Relaxed crystal structures

DyGaAl (P63/mmc), relaxed in r2SCAN:
{"group": "P6_3/mmc", "cell": {"a": 4.37, "c": 7.388}, "sites": [["Dy", "2a", 0, 0, 0], ["Al", "2c", "1/3", "2/3", 0.25], ["Ga", "2d", "1/3", "2/3", 0.75]]}

DyAlB4 (Cmmm), relaxed in r2SCAN:
{"group": "Cmmm", "cell": {"a": 7.333, "b": 9.361, "c": 3.546}, "sites": [["Dy", "4i", 0, 0.3003, 0], ["Al", "4g", 0.18, 0, 0], ["B", "4h", 0.3781, 0, 0.5], ["B", "8q", 0.2221, 0.1594, 0.5], ["B", "4j", 0, 0.0918, 0.5]]}

DyAlB4 (Pbam), relaxed in r2SCAN:
{"group": "Pbam", "cell": {"a": 5.945, "b": 11.519, "c": 3.558}, "sites": [["Dy", "4g", 0.1286, 0.1502, 0], ["Al", "4g", 0.1373, 0.4102, 0], ["B", "4h", 0.2891, 0.3128, 0.5], ["B", "4h", 0.3661, 0.4691, 0.5], ["B", "4h", 0.3868, 0.0467, 0.5], ["B", "4h", 0.4734, 0.1923, 0.5]]}

DyMgB4 (Cmmm), relaxed in r2SCAN:
{"group": "Cmmm", "cell": {"a": 7.436, "b": 9.518, "c": 3.645}, "sites": [["Dy", "4i", 0, 0.3003, 0], ["Mg", "4g", 0.1798, 0, 0], ["B", "4h", 0.3819, 0, 0.5], ["B", "8q", 0.2214, 0.1613, 0.5], ["B", "4j", 0, 0.0922, 0.5]]}

Dy4MgAl3B16 (Pmm2), relaxed in r2SCAN:
{"group": "Pmm2", "cell": {"a": 3.568, "b": 9.399, "c": 7.36}, "sites": [["Dy", "2g", 0, 0.3022, 0], ["Dy", "2g", 0, 0.2003, 0.501], ["Mg", "1a", 0, 0, 0.1818], ["Al", "1a", 0, 0, 0.8207], ["Al", "1b", 0, 0.5, 0.6805], ["Al", "1b", 0, 0.5, 0.3201], ["B", "1c", 0.5, 0, 0.382], ["B", "1c", 0.5, 0, 0.6217], ["B", "1d", 0.5, 0.5, 0.8784], ["B", "1d", 0.5, 0.5, 0.1227], ["B", "2h", 0.5, 0.1612, 0.2232], ["B", "2h", 0.5, 0.1598, 0.7781], ["B", "2h", 0.5, 0.3407, 0.7217], ["B", "2h", 0.5, 0.3407, 0.2785], ["B", "2h", 0.5, 0.0925, 1], ["B", "2h", 0.5, 0.4086, 0.5002]]}

DyNbB4 (P6/mmm), relaxed in PBEsol:
{"group": "P6/mmm", "cell": {"a": 3.132, "c": 7.193}, "sites": [["Dy", "1a", 0, 0, 0], ["Nb", "1b", 0, 0, 0.5], ["B", "4h", "1/3", "2/3", 0.2713]]}

DyTaB4 (P6/mmm), relaxed in r2SCAN:
{"group": "P6/mmm", "cell": {"a": 3.134, "c": 7.257}, "sites": [["Dy", "1a", 0, 0, 0], ["Ta", "1b", 0, 0, 0.5], ["B", "4h", "1/3", "2/3", 0.2726]]}

DyAlB4 (Pbam), relaxed in r2SCAN:
{"group": "Pbam", "cell": {"a": 5.943, "b": 23.056, "c": 3.557}, "sites": [["Dy", "4g", 0.509, 0.2001, 0], ["Dy", "4g", 0.2528, 0.0499, 0], ["Al", "4g", 0.0178, 0.17, 0], ["Al", "4g", 0.7438, 0.0801, 0], ["B", "4h", 0.1695, 0.2186, 0.5], ["B", "4h", 0.593, 0.0305, 0.5], ["B", "4h", 0.2467, 0.1405, 0.5], ["B", "4h", 0.5143, 0.1093, 0.5], ["B", "4h", 0.7668, 0.1484, 0.5], ["B", "4h", 0.9938, 0.1021, 0.5], ["B", "4h", 0.8535, 0.2212, 0.5], ["B", "4h", 0.9085, 0.0296, 0.5]]}

DyAlB4 (P6/mmm), relaxed in r2SCAN:
{"group": "P6/mmm", "cell": {"a": 3.112, "c": 7.196}, "sites": [["Dy", "1a", 0, 0, 0], ["Al", "1b", 0, 0, 0.5], ["B", "4h", "1/3", "2/3", 0.28]]}
